Relaxed structures: AgIn2AsTe2

In AgIn2AsTe2, every In atom was replaced by Ga, Y or Tl. Each began in the structure of AgIn2AsTe2, and the atoms and the lattice relaxed within its symmetry.

AgIn2AsTe2 (I-4m2), relaxed in mBEEF (VASP):
{"group": "I-4m2", "cell": {"a": 4.452, "c": 19.421}, "sites": [["Ag", "2a", 0, 0, 0], ["As", "2c", 0, 0.5, 0.25], ["In", "4e", 0, 0, 0.3262], ["Te", "4f", 0, 0.5, 0.5847]]}

AgIn2AsTe2 (I-4m2), relaxed in r2SCAN+SOC (our DFT code):
{"group": "I-4m2", "cell": {"a": 4.451, "c": 19.459}, "sites": [["Ag", "2a", 0, 0, 0], ["As", "2c", 0, 0.5, 0.25], ["In", "4e", 0, 0, 0.3258], ["Te", "4f", 0, 0.5, 0.5854]]}

AgIn2AsTe2 (I-4m2), relaxed in HSE12s (our DFT code):
{"group": "I-4m2", "cell": {"a": 4.442, "c": 19.544}, "sites": [["Ag", "2a", 0, 0, 0], ["As", "2c", 0, 0.5, 0.25], ["In", "4e", 0, 0, 0.3255], ["Te", "4f", 0, 0.5, 0.587]]}

AgIn2AsTe2 (I-4m2), relaxed in HSE06 (our DFT code):
{"group": "I-4m2", "cell": {"a": 4.448, "c": 19.507}, "sites": [["Ag", "2a", 0, 0, 0], ["As", "2c", 0, 0.5, 0.25], ["In", "4e", 0, 0, 0.3257], ["Te", "4f", 0, 0.5, 0.5864]]}

AgGa2AsTe2 (I-4m2), relaxed in mBEEF (VASP):
{"group": "I-4m2", "cell": {"a": 4.209, "c": 18.869}, "sites": [["Ag", "2a", 0, 0, 0], ["As", "2c", 0, 0.5, 0.25], ["Ga", "4e", 0, 0, 0.322], ["Te", "4f", 0, 0.5, 0.5931]]}

AgGa2AsTe2 (I-4m2), relaxed in r2SCAN+SOC (our DFT code):
{"group": "I-4m2", "cell": {"a": 4.192, "c": 19.049}, "sites": [["Ag", "2a", 0, 0, 0], ["As", "2c", 0, 0.5, 0.25], ["Ga", "4e", 0, 0, 0.3214], ["Te", "4f", 0, 0.5, 0.5946]]}

AgY2AsTe2 (I-4m2), relaxed in PBEsol (our DFT code):
{"group": "I-4m2", "cell": {"a": 4.673, "c": 18.937}, "sites": [["Ag", "2a", 0, 0, 0], ["As", "2c", 0, 0.5, 0.25], ["Te", "4f", 0, 0.5, 0.5784], ["Y", "4e", 0, 0, 0.329]]}

AgY2AsTe2 (I-4m2), relaxed in mBEEF (VASP):
{"group": "I-4m2", "cell": {"a": 4.709, "c": 19.466}, "sites": [["Ag", "2a", 0, 0, 0], ["As", "2c", 0, 0.5, 0.25], ["Te", "4f", 0, 0.5, 0.5793], ["Y", "4e", 0, 0, 0.3295]]}

AgY2AsTe2 (I-4m2), relaxed in r2SCAN+SOC (our DFT code):
{"group": "I-4m2", "cell": {"a": 4.717, "c": 19.32}, "sites": [["Ag", "2a", 0, 0, 0], ["As", "2c", 0, 0.5, 0.25], ["Te", "4f", 0, 0.5, 0.5801], ["Y", "4e", 0, 0, 0.3287]]}

AgY2AsTe2 (I-4m2), relaxed in HSE06 (our DFT code):
{"group": "I-4m2", "cell": {"a": 4.726, "c": 19.353}, "sites": [["Ag", "2a", 0, 0, 0], ["As", "2c", 0, 0.5, 0.25], ["Te", "4f", 0, 0.5, 0.581], ["Y", "4e", 0, 0, 0.3286]]}

AgTl2AsTe2 (I-4m2), relaxed in PBEsol (our DFT code):
{"group": "I-4m2", "cell": {"a": 4.533, "c": 19.176}, "sites": [["Ag", "2a", 0, 0, 0], ["As", "2c", 0, 0.5, 0.25], ["Te", "4f", 0, 0.5, 0.5786], ["Tl", "4e", 0, 0, 0.3282]]}

AgTl2AsTe2 (I-4m2), relaxed in mBEEF (VASP):
{"group": "I-4m2", "cell": {"a": 4.542, "c": 19.401}, "sites": [["Ag", "2a", 0, 0, 0], ["As", "2c", 0, 0.5, 0.25], ["Te", "4f", 0, 0.5, 0.5804], ["Tl", "4e", 0, 0, 0.3279]]}

AgTl2AsTe2 (I-4m2), relaxed in r2SCAN+SOC (our DFT code):
{"group": "I-4m2", "cell": {"a": 4.55, "c": 19.437}, "sites": [["Ag", "2a", 0, 0, 0], ["As", "2c", 0, 0.5, 0.25], ["Te", "4f", 0, 0.5, 0.5812], ["Tl", "4e", 0, 0, 0.3271]]}

AgTl2AsTe2 (I-4m2), relaxed in HSE12s (our DFT code):
{"group": "I-4m2", "cell": {"a": 4.536, "c": 19.545}, "sites": [["Ag", "2a", 0, 0, 0], ["As", "2c", 0, 0.5, 0.25], ["Te", "4f", 0, 0.5, 0.5833], ["Tl", "4e", 0, 0, 0.3268]]}

AgTl2AsTe2 (I-4m2), relaxed in HSE06 (our DFT code):
{"group": "I-4m2", "cell": {"a": 4.545, "c": 19.513}, "sites": [["Ag", "2a", 0, 0, 0], ["As", "2c", 0, 0.5, 0.25], ["Te", "4f", 0, 0.5, 0.5825], ["Tl", "4e", 0, 0, 0.3271]]}

AgY2AsTe2 (I-4m2), held on the lattice of AgIn2AsTe2, relaxed in r2SCAN (our DFT code):
{"group": "I-4m2", "cell": {"a": 4.454, "c": 19.432}, "sites": [["Ag", "2a", 0, 0, 0], ["As", "2c", 0, 0.5, 0.25], ["Te", "4f", 0, 0.5, 0.578], ["Y", "4e", 0, 0, 0.3296]]}

AgY2AsTe2 (I-4m2), held on the lattice of AgIn2AsTe2, relaxed in PBEsol (our DFT code):
{"group": "I-4m2", "cell": {"a": 4.436, "c": 19.117}, "sites": [["Ag", "2a", 0, 0, 0], ["As", "2c", 0, 0.5, 0.25], ["Te", "4f", 0, 0.5, 0.577], ["Y", "4e", 0, 0, 0.3297]]}

AgY2AsTe2 (I-4m2), held on the lattice of AgIn2AsTe2, relaxed in mBEEF (VASP):
{"group": "I-4m2", "cell": {"a": 4.456, "c": 19.398}, "sites": [["Ag", "2a", 0, 0, 0], ["As", "2c", 0, 0.5, 0.25], ["Te", "4f", 0, 0.5, 0.5768], ["Y", "4e", 0, 0, 0.3303]]}

AgY2AsTe2 (I-4m2), held on the lattice of AgIn2AsTe2, relaxed in r2SCAN+SOC (our DFT code):
{"group": "I-4m2", "cell": {"a": 4.454, "c": 19.435}, "sites": [["Ag", "2a", 0, 0, 0], ["As", "2c", 0, 0.5, 0.25], ["Te", "4f", 0, 0.5, 0.578], ["Y", "4e", 0, 0, 0.3296]]}

AgY2AsTe2 (I-4m2), held on the lattice of AgIn2AsTe2, relaxed in HSE06 (our DFT code):
{"group": "I-4m2", "cell": {"a": 4.451, "c": 19.483}, "sites": [["Ag", "2a", 0, 0, 0], ["As", "2c", 0, 0.5, 0.25], ["Te", "4f", 0, 0.5, 0.5784], ["Y", "4e", 0, 0, 0.3297]]}
